Relaxed structures from a DFT study of an O vacancy near the interface of Hf0.5Zr0.5O2/SiO2 on Si(001)

They can include metastable forms and reference structures, such as a clean host or a free molecule. Learned potentials proposed many of the starting structures, and made any amorphous part.

A periodic cell (H4Hf17O129Si122Zr16, charge +1, net moment 1 μB), relaxed in r2SCAN:
288
Lattice="10.8885 0 0 0 10.8885 0 1.0861 -0.355 38.0228" pbc="T T T"
O 2.846 2.717 0.102
O 8.319 8.092 0.168
Si 4.025 3.842 0.277
Si 9.455 9.255 0.261
Si 1.588 1.72 0.406
Si 2.006 7.044 0.383
Si 4.104 9.376 0.406
Si 7.509 1.784 0.544
Si 7.205 6.952 0.5
Si 9.181 3.567 0.583
Si 0.243 8.144 1.54
Si 2.829 0.042 1.602
Si 5.675 2.77 1.634
Si 8.481 0.012 1.704
Si 3.032 5.453 1.717
Si 5.635 8.186 1.733
Si 0.102 2.76 1.839
Si 8.319 5.371 1.792
Si 4.274 1.372 2.966
Si 9.79 6.787 2.996
Si 1.534 9.528 2.995
Si 7.035 9.566 3.04
Si 6.93 4.091 3.148
Si 1.561 4.151 3.065
Si 4.348 6.797 3.124
Si 9.786 1.289 3.183
Si 5.635 0.025 4.378
Si 2.935 2.736 4.37
Si 8.355 2.701 4.436
Si 0.222 5.488 4.439
Si 2.919 8.186 4.383
Si 8.409 8.164 4.365
Si 5.655 5.462 4.528
Si 0.262 10.837 4.489
Si 1.613 1.373 5.786
Si 6.987 1.361 5.781
Si 4.258 4.08 5.799
Si 9.739 4.09 5.773
Si 1.576 6.845 5.783
Si 7.065 6.835 5.802
Si 4.292 9.543 5.762
Si 9.741 9.498 5.793
Si 8.371 -0.001 7.115
Si 0.224 2.733 7.133
Si 5.646 2.733 7.138
Si 2.921 5.474 7.136
Si 5.672 8.194 7.138
Si 2.961 0.022 7.16
Si 8.403 5.454 7.164
Si 0.214 8.163 7.164
Si 4.324 1.386 8.528
Si 9.727 1.366 8.478
Si 1.572 4.121 8.498
Si 7.01 4.088 8.501
Si 4.305 6.814 8.495
Si 9.754 6.813 8.542
Si 1.58 9.535 8.501
Si 7.037 9.551 8.51
Si 11.07 -0.011 9.835
Si 2.968 2.793 9.847
Si 5.706 0.036 9.877
Si 8.362 2.716 9.857
Si 5.662 5.455 9.866
Si 11.111 5.453 9.894
Si 2.964 8.189 9.86
Si 8.381 8.186 9.888
Si 1.574 1.389 11.086
Si 9.697 4.093 11.208
Si 1.6 6.834 11.228
Si 7.001 6.825 11.234
Si 4.363 9.548 11.205
Si 7.043 1.373 11.296
Si 4.333 4.118 11.283
Si 9.722 9.55 11.278
Si 2.978 0.096 12.419
Si 11.079 2.67 12.45
Si 2.984 5.533 12.617
Si 8.352 5.471 12.59
Si 5.694 8.2 12.639
Si 11.129 8.191 12.593
Si 8.351 -0.019 12.709
Si 5.698 2.746 12.671
Si 1.551 4.058 13.727
Si 1.681 9.625 13.779
Si 4.299 1.327 13.94
Si 9.75 6.83 13.94
Si 9.803 1.343 13.953
Si 7.028 4.137 14.058
Si 4.269 6.944 14.062
Si 7.019 9.501 14.162
Si 2.654 2.538 15.08
Si 10.959 5.204 15.084
Si 0.582 0.214 15.197
Si 8.754 2.991 15.217
Si 3.302 8.8 15.25
Si 5.869 5.802 15.326
Si 5.118 10.422 15.255
Si 8.263 7.871 15.464
O 1.593 1.422 15.64
O 9.87 4.109 15.715
O 7.087 6.789 15.795
H 0.865 5.839 16.161
O 3.105 3.345 16.424
O 8.22 2.222 16.566
O 11.236 10.299 16.617
H 5.394 -0.03 16.656
O 5.111 5.478 16.74
O 2.53 8.701 16.734
O 8.944 8.145 16.951
Si 1.323 9.409 17.578
O 6.526 3.654 17.89
Si 7.889 2.795 18.037
Si 2.631 3.415 17.965
O 10.063 5.967 17.999
O 1.105 4.014 18.08
Si 5.332 4.715 18.132
Si 9.817 7.56 18.191
O 11.256 8.294 18.264
O 2.71 1.942 18.611
O 9.257 3.535 18.554
Si 10.545 4.55 18.633
O 3.859 4.248 18.659
O 1.997 10.298 18.762
O 7.441 1.631 19.045
O 5.949 5.64 19.321
Si 2.097 0.812 19.567
O 9.025 7.798 19.629
O 0.59 1.334 19.926
O 6.656 10.188 20.018
O 10.793 4.818 20.213
Si 7.533 0.654 20.306
O 9.127 0.34 20.475
Si 6.386 5.284 20.832
O 2.947 0.665 20.939
Si 10.403 1.1 21.077
O 7.85 4.684 21.154
Si 9.232 8.078 21.211
Hf 6.013 8.903 21.33
O 5.317 4.232 21.494
O 6.344 6.762 21.535
O 10.408 9.046 21.562
O 7.087 1.294 21.715
O 3.291 5.837 21.704
Zr 9.787 4.562 21.816
O 10.05 2.487 21.929
O 4.177 8.32 22.006
O 7.88 8.653 22.036
O 9.387 6.689 22.097
O 2.88 3.228 22.246
Si 3.925 4.448 22.249
O 1.581 7.766 22.188
O 11.046 0.355 22.374
Si 3.041 7.248 22.431
O 5.406 10.36 22.623
Hf 3.189 1.126 22.844
Zr 0.698 9.295 23.144
O 11.343 4.879 23.205
Zr 7.614 6.691 23.316
O 2.594 10.053 23.375
Hf 6.567 0.934 23.597
O 4.915 2.029 23.669
O 1.61 1.881 23.792
O 3.867 4.705 23.904
O 6.496 5.098 23.878
Hf 10.448 1.623 23.961
O 8.889 4.917 23.97
O 8.414 2.031 24.061
O 3.345 7.253 24.113
Hf 1.898 3.876 24.226
O 5.914 7.664 24.154
Zr 4.455 9.259 24.173
O 11.479 7.843 24.707
O 10.631 -0.189 24.778
Zr 10.439 6.031 24.824
O 8.754 7.491 24.817
O 6.274 10.192 24.927
Zr 7.547 3.669 25.046
Hf 5.06 5.999 25.048
O 3.75 0.41 25.204
O 11.004 3.151 25.302
O 1.392 5.504 25.578
O 6.588 1.72 25.653
O 5.631 4.11 25.94
Zr 4.588 2.25 26.02
O 2.732 3.066 25.963
Hf 2.143 7.362 26.04
O 3.695 8.789 26.096
O 6.761 6.291 26.512
O 3.785 6.081 26.598
O 8.661 9.764 26.577
O 9.707 6.032 26.734
Zr 6.822 -0.242 26.814
Hf 8.3 7.654 26.777
Hf 10.536 10.536 26.811
O 1.477 0.825 26.926
O 1.184 9.122 26.942
O 8.015 3.769 26.98
Zr 3.02 10.468 26.993
O 9.949 1.549 27.096
Hf 0.943 2.767 27.187
O 4.808 0.674 27.474
O 6.529 8.791 27.647
Zr 6.406 4.765 27.897
O 1.852 6.925 28.103
O 4.971 3.256 28.159
O 7.37 1.08 28.285
O 10.423 3.948 28.274
O 9.725 7.84 28.311
O 2.28 3.785 28.398
Hf 8.888 2.529 28.475
Zr 3.25 5.552 28.573
Hf 9.946 5.828 28.891
O 5.245 6.266 28.932
O 10.551 10.345 28.914
O 2.725 9.676 28.97
Zr 11.611 8.523 29.063
Zr 5.654 1.695 29.328
O 0.903 1.869 29.415
O 7.251 3.467 29.47
Hf 5.744 8.25 29.453
O 5.436 10.411 29.808
O 3.714 1.436 29.937
O 11.126 6.857 30.193
Hf 2.358 2.921 30.281
O 9.255 1.918 30.365
O 7.346 8.008 30.433
O 2.998 5.034 30.467
Hf 3.583 10.307 30.608
Zr 10.86 0.491 30.667
O 9.492 4.711 30.786
O 4.371 8.391 30.934
O 11.715 9.335 30.967
O 5.776 2.529 31.313
Zr 7.87 3.235 31.509
O 1.949 0.823 31.67
O 1.003 3.693 31.652
Si 10.534 4.499 32.007
Si 7.696 8.328 31.991
O 3.416 3.285 32.199
O 7.055 4.947 32.16
O 9.163 7.783 32.247
O 2.369 7.175 32.338
Hf 11.155 7.832 32.255
O 7.476 9.897 32.283
O 9.851 0.116 32.371
Si 4.788 2.559 32.616
Zr 2.48 5.137 32.572
O 7.717 1.644 32.661
O 11.188 5.782 32.722
O 3.181 9.792 32.746
O 6.483 7.579 32.86
Si 8.355 0.2 32.98
O 4.267 1.05 32.959
O 4.709 5.919 33.049
Hf 4.038 7.912 33.044
Si 2.739 0.437 33.07
O 9.717 3.563 33.092
Si 6.353 5.926 33.207
O 5.418 3.291 33.924
O 11.159 8.709 34.011
O 1.917 0.737 34.386
O 2.418 5.192 34.518
O 8.163 0.011 34.591
O 7.161 5.81 34.609
Si 9.954 3.397 34.77
O 3.387 7.608 34.886
O 11.484 2.847 35.09
O 8.758 2.45 35.253
O 9.607 4.869 35.324
O 9.239 7.434 35.307
O 3.459 2.525 35.377
Si 1.934 1.928 35.51
Si 5.086 2.783 35.464
Si 2.421 6.452 35.545
Si 10.723 8.126 35.454
Si 7.772 1.203 35.624
O 6.165 1.549 35.6
Si 8.472 6.027 35.565
O 11.797 6.966 35.796
O 5.422 3.805 36.683
O 10.79 9.218 36.674
O 1.847 1.259 36.976
O 2.856 5.891 36.996
O 8.163 0.769 37.114
O 7.874 5.96 37.065
H 5.836 9.591 37.214
H 10.743 3.629 37.268
O 4.109 7.884 37.942

A periodic cell (H4Hf17O129Si122Zr16, charge +1, net moment 1 μB), relaxed in r2SCAN:
288
Lattice="10.8885 0 0 0 10.8885 0 1.0861 -0.355 38.0228" pbc="T T T"
O 2.845 2.722 0.107
O 8.318 8.097 0.173
Si 4.024 3.846 0.28
Si 9.454 9.26 0.265
Si 1.587 1.724 0.41
Si 2.005 7.048 0.389
Si 4.104 9.38 0.411
Si 7.203 6.959 0.502
Si 7.507 1.788 0.553
Si 9.179 3.571 0.589
Si 0.241 8.147 1.545
Si 2.827 0.046 1.606
Si 5.672 2.774 1.64
Si 8.48 0.016 1.71
Si 3.031 5.456 1.72
Si 5.634 8.19 1.738
Si 0.1 2.762 1.843
Si 8.315 5.375 1.795
Si 4.271 1.375 2.97
Si 9.787 6.79 2.998
Si 1.532 9.53 2.998
Si 7.034 9.569 3.045
Si 1.56 4.153 3.068
Si 4.347 6.799 3.128
Si 9.785 1.292 3.187
Si 6.928 4.095 3.152
Si 5.632 0.027 4.381
Si 2.932 2.737 4.374
Si 8.352 2.703 4.438
Si 0.22 5.489 4.441
Si 2.917 8.188 4.385
Si 8.407 8.165 4.368
Si 5.652 5.463 4.532
Si 0.26 10.838 4.492
Si 1.611 1.373 5.789
Si 6.985 1.362 5.783
Si 4.255 4.081 5.801
Si 9.737 4.091 5.775
Si 1.574 6.846 5.785
Si 7.063 6.836 5.805
Si 4.289 9.543 5.764
Si 9.739 9.499 5.795
Si 8.368 -0.001 7.117
Si 0.221 2.732 7.135
Si 5.643 2.732 7.14
Si 2.917 5.474 7.138
Si 5.669 8.193 7.14
Si 2.958 0.021 7.162
Si 8.4 5.452 7.166
Si 0.212 8.162 7.166
Si 4.322 1.383 8.529
Si 9.724 1.365 8.48
Si 1.569 4.119 8.499
Si 7.006 4.086 8.502
Si 4.302 6.813 8.496
Si 9.752 6.812 8.543
Si 1.577 9.533 8.503
Si 7.034 9.55 8.511
Si 11.066 -0.014 9.836
Si 2.965 2.79 9.846
Si 5.703 0.032 9.877
Si 8.358 2.713 9.858
Si 5.658 5.452 9.868
Si 11.108 5.45 9.895
Si 2.96 8.186 9.862
Si 8.377 8.183 9.887
Si 1.571 1.386 11.085
Si 9.693 4.09 11.207
Si 1.596 6.83 11.229
Si 6.998 6.822 11.233
Si 4.361 9.543 11.207
Si 7.039 1.368 11.297
Si 4.329 4.113 11.283
Si 9.717 9.546 11.278
Si 2.976 0.093 12.416
Si 11.074 2.665 12.447
Si 2.979 5.526 12.617
Si 8.349 5.468 12.59
Si 5.691 8.192 12.641
Si 11.124 8.186 12.592
Si 8.345 -0.025 12.709
Si 5.693 2.74 12.671
Si 1.544 4.052 13.725
Si 1.679 9.619 13.772
Si 4.294 1.321 13.941
Si 9.8 1.338 13.949
Si 9.746 6.826 13.943
Si 7.025 4.132 14.054
Si 4.266 6.932 14.063
Si 7.014 9.496 14.165
Si 2.646 2.531 15.077
Si 10.954 5.198 15.084
Si 0.578 0.206 15.191
Si 8.749 2.986 15.211
Si 3.296 8.787 15.242
Si 5.866 5.788 15.33
Si 5.109 10.413 15.256
Si 8.256 7.864 15.466
O 1.588 1.413 15.641
O 9.865 4.102 15.714
O 7.079 6.782 15.795
H 0.859 5.831 16.163
O 3.094 3.345 16.419
O 8.209 2.215 16.555
O 11.226 10.28 16.605
H 5.383 -0.041 16.658
O 5.121 5.454 16.749
O 2.516 8.674 16.721
O 8.933 8.133 16.957
Si 1.312 9.387 17.562
O 6.512 3.615 17.916
Si 7.886 2.768 18.034
Si 2.62 3.405 17.959
O 10.05 5.951 18.001
O 1.095 4.003 18.081
Si 5.328 4.69 18.142
Si 9.807 7.544 18.193
O 11.246 8.277 18.259
O 2.697 1.926 18.591
O 9.25 3.515 18.551
Si 10.534 4.534 18.635
O 3.849 4.231 18.661
O 1.993 10.278 18.739
O 7.463 1.58 19.025
O 5.943 5.612 19.335
Si 2.086 0.791 19.541
O 9.02 7.78 19.634
O 0.581 1.305 19.911
O 6.662 10.149 20.015
O 10.781 4.797 20.215
Si 7.538 0.616 20.296
O 9.129 0.301 20.492
Si 6.387 5.244 20.842
O 2.944 0.64 20.908
Si 10.409 1.069 21.076
O 7.849 4.637 21.153
Si 9.226 8.049 21.218
Hf 6.014 8.859 21.324
O 5.32 4.192 21.507
O 6.35 6.719 21.553
O 10.405 9.011 21.577
O 7.082 1.274 21.695
O 3.3 5.8 21.731
Zr 9.781 4.532 21.821
O 10.059 2.457 21.925
O 4.177 8.285 22.006
O 7.876 8.623 22.042
O 9.376 6.656 22.097
O 2.876 3.197 22.241
O 1.579 7.719 22.206
Si 3.929 4.408 22.263
O 11.072 0.329 22.367
Si 3.044 7.216 22.448
O 5.435 10.313 22.621
Hf 3.158 1.083 22.812
O 11.341 4.861 23.204
Zr 0.699 9.259 23.152
Zr 7.613 6.66 23.334
O 2.595 10.014 23.34
Hf 6.595 0.9 23.577
O 4.905 1.976 23.644
O 1.614 1.859 23.797
O 3.879 4.641 23.926
O 6.499 5.054 23.908
Hf 10.455 1.592 23.96
O 8.892 4.905 23.98
O 8.429 2.005 24.05
O 3.358 7.22 24.125
Hf 1.88 3.861 24.229
O 5.918 7.636 24.164
Zr 4.458 9.232 24.175
O 11.489 7.831 24.729
O 10.635 -0.216 24.779
Zr 10.446 6.025 24.829
O 8.762 7.494 24.811
O 6.264 10.189 24.939
Zr 7.56 3.644 25.078
Hf 5.067 5.968 25.067
O 3.727 0.362 25.154
O 10.999 3.126 25.3
O 6.599 1.718 25.611
O 1.395 5.486 25.579
Zr 4.556 2.218 25.828
O 2.724 3.049 25.972
O 5.63 4.073 26.009
Hf 2.159 7.341 26.076
O 3.698 8.792 26.106
O 6.767 6.305 26.508
O 3.796 6.074 26.601
O 8.654 9.785 26.574
O 9.703 6.027 26.73
Zr 6.831 -0.219 26.82
Hf 8.305 7.664 26.768
Hf 10.546 10.522 26.822
O 1.471 0.814 26.915
O 8.023 3.774 27
O 1.201 9.115 26.953
Zr 3.025 10.481 26.998
O 9.94 1.532 27.107
Hf 0.933 2.759 27.199
O 4.753 0.83 27.422
O 6.532 8.819 27.634
Zr 6.437 4.819 27.944
O 1.894 6.905 28.121
O 7.315 1.14 28.272
O 10.412 3.946 28.276
O 9.746 7.844 28.288
O 4.885 3.551 28.427
O 2.232 3.79 28.407
Hf 8.89 2.525 28.489
Zr 3.328 5.493 28.585
Hf 9.952 5.83 28.889
O 5.275 6.342 28.94
O 10.562 10.331 28.916
O 2.735 9.699 28.971
Zr 11.641 8.508 29.064
Zr 5.606 1.815 29.304
O 0.891 1.863 29.415
O 7.279 3.492 29.483
Hf 5.756 8.307 29.456
O 5.416 10.457 29.75
O 3.702 1.467 29.943
O 11.118 6.861 30.195
Hf 2.337 2.938 30.283
O 9.249 1.903 30.374
O 7.365 8.055 30.426
O 2.964 5.061 30.473
Hf 3.595 10.337 30.61
Zr 10.863 0.48 30.67
O 9.501 4.712 30.793
O 4.399 8.44 30.955
O 11.73 9.335 30.967
O 5.792 2.523 31.321
Zr 7.881 3.235 31.523
O 1.942 0.834 31.672
O 1.003 3.693 31.677
Si 10.537 4.509 32.019
Si 7.702 8.344 31.993
O 3.431 3.308 32.184
O 7.054 4.947 32.163
O 2.376 7.188 32.34
O 9.167 7.797 32.252
Hf 11.158 7.843 32.26
O 7.472 9.909 32.303
O 9.855 0.107 32.377
Si 4.791 2.568 32.613
Zr 2.486 5.15 32.579
O 7.732 1.654 32.687
O 11.193 5.795 32.728
O 3.174 9.804 32.755
O 6.489 7.583 32.85
Si 8.363 0.204 32.994
O 4.258 1.061 32.95
Hf 4.041 7.929 33.048
Si 2.73 0.447 33.072
O 9.715 3.578 33.106
O 4.71 5.932 33.051
Si 6.356 5.934 33.204
O 5.417 3.295 33.925
O 11.163 8.717 34.017
O 1.91 0.751 34.389
O 2.421 5.202 34.526
O 8.176 0.016 34.607
O 7.163 5.822 34.608
Si 9.953 3.409 34.783
O 3.39 7.619 34.893
O 11.485 2.86 35.1
O 8.761 2.46 35.269
O 9.607 4.88 35.336
O 9.241 7.444 35.312
O 3.46 2.53 35.38
Si 1.933 1.938 35.515
Si 5.088 2.787 35.466
Si 10.725 8.135 35.459
Si 7.775 1.21 35.632
O 6.167 1.553 35.602
Si 8.471 6.039 35.568
Si 2.424 6.463 35.551
O 11.8 6.977 35.804
O 5.423 3.808 36.686
O 10.789 9.227 36.68
O 1.846 1.266 36.98
O 2.857 5.898 37.001
O 8.158 0.775 37.124
O 7.867 5.973 37.067
H 5.837 9.593 37.219
H 10.741 3.632 37.274
O 4.108 7.889 37.949

A periodic cell (H4Hf17O129Si122Zr16, charge +2), relaxed in r2SCAN:
288
Lattice="10.8885 0 0 0 10.8885 0 1.0861 -0.355 38.0228" pbc="T T T"
O 2.851 2.75 0.101
O 8.321 8.12 0.171
Si 4.027 3.876 0.284
Si 9.456 9.283 0.28
Si 1.59 1.758 0.412
Si 2.002 7.065 0.412
Si 4.098 9.398 0.41
Si 7.206 6.981 0.499
Si 7.511 1.815 0.553
Si 9.184 3.594 0.589
Si 2.825 0.069 1.604
Si 5.672 2.795 1.641
Si 0.237 8.167 1.561
Si 8.474 0.039 1.714
Si 3.031 5.474 1.737
Si 5.632 8.209 1.736
Si 0.1 2.785 1.849
Si 8.315 5.396 1.795
Si 4.269 1.395 2.968
Si 9.782 6.807 3.004
Si 1.532 9.554 3.001
Si 7.029 9.587 3.045
Si 1.558 4.171 3.076
Si 4.349 6.821 3.132
Si 9.783 1.313 3.188
Si 6.928 4.116 3.151
Si 5.627 0.044 4.383
Si 8.349 2.722 4.441
Si 2.929 2.752 4.379
Si 0.214 5.506 4.448
Si 2.915 8.208 4.388
Si 8.401 8.183 4.373
Si 0.256 -0.032 4.495
Si 5.651 5.48 4.535
Si 1.607 1.389 5.792
Si 6.981 1.379 5.781
Si 4.253 4.096 5.801
Si 9.732 4.107 5.778
Si 1.571 6.863 5.784
Si 7.059 6.851 5.808
Si 9.735 9.515 5.796
Si 4.286 9.56 5.765
Si 8.361 0.013 7.118
Si 0.215 2.745 7.139
Si 5.637 2.746 7.142
Si 2.912 5.488 7.139
Si 5.662 8.207 7.143
Si 2.952 0.034 7.166
Si 8.394 5.466 7.17
Si 0.206 8.177 7.168
Si 4.316 1.396 8.529
Si 9.717 1.377 8.48
Si 1.563 4.132 8.497
Si 6.999 4.099 8.502
Si 4.295 6.825 8.496
Si 9.746 6.825 8.543
Si 1.57 9.545 8.504
Si 7.028 9.563 8.509
Si 11.056 -0.005 9.838
Si 2.956 2.8 9.846
Si 5.695 0.041 9.878
Si 8.348 2.724 9.86
Si 5.65 5.463 9.87
Si 11.1 5.461 9.895
Si 2.951 8.195 9.865
Si 8.369 8.195 9.888
Si 1.562 1.395 11.082
Si 9.685 4.102 11.204
Si 1.586 6.838 11.229
Si 6.99 6.834 11.231
Si 4.354 9.55 11.205
Si 7.03 1.375 11.297
Si 4.319 4.12 11.281
Si 9.707 9.555 11.279
Si 2.967 0.1 12.413
Si 11.061 2.671 12.446
Si 2.966 5.53 12.616
Si 8.342 5.481 12.588
Si 5.682 8.198 12.644
Si 11.111 8.192 12.594
Si 8.332 -0.019 12.713
Si 5.681 2.745 12.67
Si 1.53 4.056 13.721
Si 1.67 9.624 13.764
Si 4.285 1.323 13.939
Si 9.789 1.344 13.948
Si 9.735 6.833 13.949
Si 7.017 4.14 14.042
Si 4.255 6.932 14.058
Si 7 9.502 14.169
Si 2.631 2.53 15.069
Si 10.944 5.201 15.087
Si 0.567 0.207 15.186
Si 8.736 2.996 15.206
Si 3.281 8.782 15.234
Si 5.856 5.786 15.325
Si 5.092 10.415 15.26
Si 8.237 7.867 15.472
O 1.576 1.413 15.645
O 9.855 4.104 15.721
O 7.062 6.783 15.799
H 0.851 5.83 16.166
O 3.084 3.352 16.406
O 8.171 2.233 16.545
O 11.207 10.268 16.593
H 5.364 -0.039 16.663
O 5.118 5.432 16.744
O 2.488 8.644 16.705
O 8.903 8.129 16.972
Si 1.289 9.364 17.542
Si 2.602 3.4 17.941
Si 7.865 2.756 18.035
O 6.488 3.602 17.976
O 10.028 5.936 17.988
O 1.074 3.986 18.069
Si 5.301 4.683 18.144
Si 9.786 7.527 18.193
O 11.221 8.268 18.261
O 2.685 1.916 18.563
O 9.232 3.497 18.558
Si 10.515 4.519 18.615
O 3.82 4.228 18.66
O 1.983 10.255 18.714
O 7.467 1.541 19.006
O 5.892 5.623 19.343
Si 2.074 0.773 19.497
O 9.007 7.73 19.649
O 0.571 1.282 19.884
O 6.656 10.111 20
O 10.765 4.789 20.199
Si 7.537 0.575 20.271
O 9.125 0.245 20.473
Si 6.358 5.221 20.831
O 2.94 0.62 20.863
Si 10.4 1.027 21.044
O 7.823 4.615 21.127
Si 9.211 7.997 21.231
Hf 6.007 8.819 21.3
O 5.318 4.154 21.517
O 6.32 6.676 21.583
O 10.381 8.968 21.592
O 7.087 1.234 21.677
O 3.296 5.766 21.744
Zr 9.747 4.479 21.777
O 10.034 2.409 21.898
O 4.182 8.247 22.039
O 7.853 8.571 22.045
O 9.367 6.611 22.131
O 2.869 3.173 22.237
O 1.577 7.687 22.201
O 11.077 0.296 22.337
Si 3.929 4.376 22.27
Si 3.039 7.18 22.458
O 5.459 10.257 22.618
Hf 3.146 1.047 22.756
Zr 0.705 9.242 23.128
O 11.308 4.784 23.162
Zr 7.576 6.613 23.346
O 2.608 9.992 23.313
Hf 6.604 0.864 23.555
O 4.891 1.915 23.614
O 1.617 1.806 23.771
Hf 10.449 1.558 23.928
O 3.88 4.597 23.941
O 8.862 4.859 23.969
O 6.465 5.022 23.98
O 8.429 1.966 24.051
O 3.334 7.175 24.137
Hf 1.862 3.814 24.195
O 5.894 7.582 24.231
Zr 4.454 9.196 24.174
Zr 10.437 6.009 24.725
O 11.471 7.832 24.706
O 8.741 7.457 24.802
O 10.643 10.647 24.777
O 6.267 10.172 24.947
Zr 7.55 3.61 25.095
Hf 5.017 5.937 25.11
O 3.726 0.303 25.165
O 11.007 3.055 25.282
O 1.385 5.459 25.474
O 6.581 1.719 25.584
Zr 4.535 2.161 25.766
O 2.714 3.018 25.959
O 5.585 4.053 26.095
Hf 2.081 7.3 26.066
O 3.637 8.749 26.09
O 6.802 6.297 26.619
O 8.677 9.726 26.598
O 9.792 6.033 26.672
O 3.735 6.126 26.659
Zr 6.857 -0.236 26.822
Hf 8.353 7.618 26.773
Hf 10.556 10.49 26.81
O 1.492 0.737 26.948
O 8.025 3.785 26.998
O 1.175 9.037 27.005
Zr 3.075 10.44 27.01
O 9.943 1.481 27.126
Hf 0.947 2.684 27.172
O 4.755 0.83 27.416
O 6.495 8.85 27.65
Zr 6.396 4.766 27.977
O 1.518 6.596 28.055
O 10.453 3.887 28.185
O 7.301 1.161 28.263
O 2.222 3.71 28.417
O 9.697 7.723 28.381
Hf 8.902 2.546 28.481
O 4.82 3.603 28.565
Zr 3.346 5.375 28.591
Hf 10.482 5.854 28.745
O 10.542 10.292 28.945
O 5.266 6.322 28.961
O 2.799 9.558 28.961
Zr 11.679 8.586 29.116
Zr 5.591 1.757 29.34
O 0.883 1.835 29.453
O 7.316 3.551 29.47
Hf 5.731 8.3 29.469
O 5.396 10.475 29.784
O 3.675 1.424 29.93
Hf 2.329 2.91 30.323
O 11.259 6.98 30.276
O 9.243 1.913 30.363
O 2.849 5.117 30.447
O 7.356 8.066 30.411
Hf 3.554 10.311 30.639
Zr 10.86 0.495 30.708
O 9.658 4.747 30.69
O 4.419 8.458 30.999
O 0.964 9.43 31
O 5.836 2.515 31.311
Zr 7.935 3.27 31.514
O 1.963 0.894 31.706
O 1.05 3.688 31.75
Si 10.588 4.554 31.996
Si 7.738 8.384 31.965
O 3.516 3.382 32.117
O 7.095 4.988 32.126
O 9.226 7.884 32.203
Hf 11.217 7.892 32.286
O 7.495 9.954 32.262
O 9.871 0.148 32.411
O 2.425 7.229 32.396
Si 4.838 2.61 32.61
Zr 2.529 5.187 32.606
O 7.763 1.702 32.685
O 11.237 5.837 32.722
O 3.211 9.85 32.78
O 6.552 7.618 32.853
Si 8.363 0.24 32.998
O 4.276 1.125 32.974
O 4.756 5.976 33.047
Si 2.761 0.495 33.1
O 9.711 3.648 33.071
Hf 4.088 7.968 33.107
Si 6.406 5.968 33.188
O 5.44 3.351 33.923
O 11.191 8.768 34.04
O 1.931 0.777 34.411
O 2.451 5.234 34.542
O 8.147 0.042 34.601
O 7.202 5.835 34.59
Si 9.964 3.444 34.759
O 3.431 7.637 34.935
O 11.496 2.897 35.069
O 8.775 2.485 35.23
O 9.633 4.91 35.328
O 9.265 7.474 35.303
O 3.467 2.583 35.366
Si 1.942 1.984 35.517
Si 5.095 2.838 35.466
Si 10.745 8.172 35.474
Si 7.778 1.25 35.626
O 6.172 1.603 35.596
Si 8.498 6.068 35.565
Si 2.443 6.488 35.58
O 11.82 7.01 35.805
O 5.425 3.852 36.691
O 10.802 9.256 36.697
O 1.846 1.321 36.982
O 2.853 5.906 37.027
O 8.17 0.819 37.113
O 7.883 5.999 37.056
H 5.826 9.605 37.212
H 10.743 3.646 37.269
O 4.1 7.904 37.959
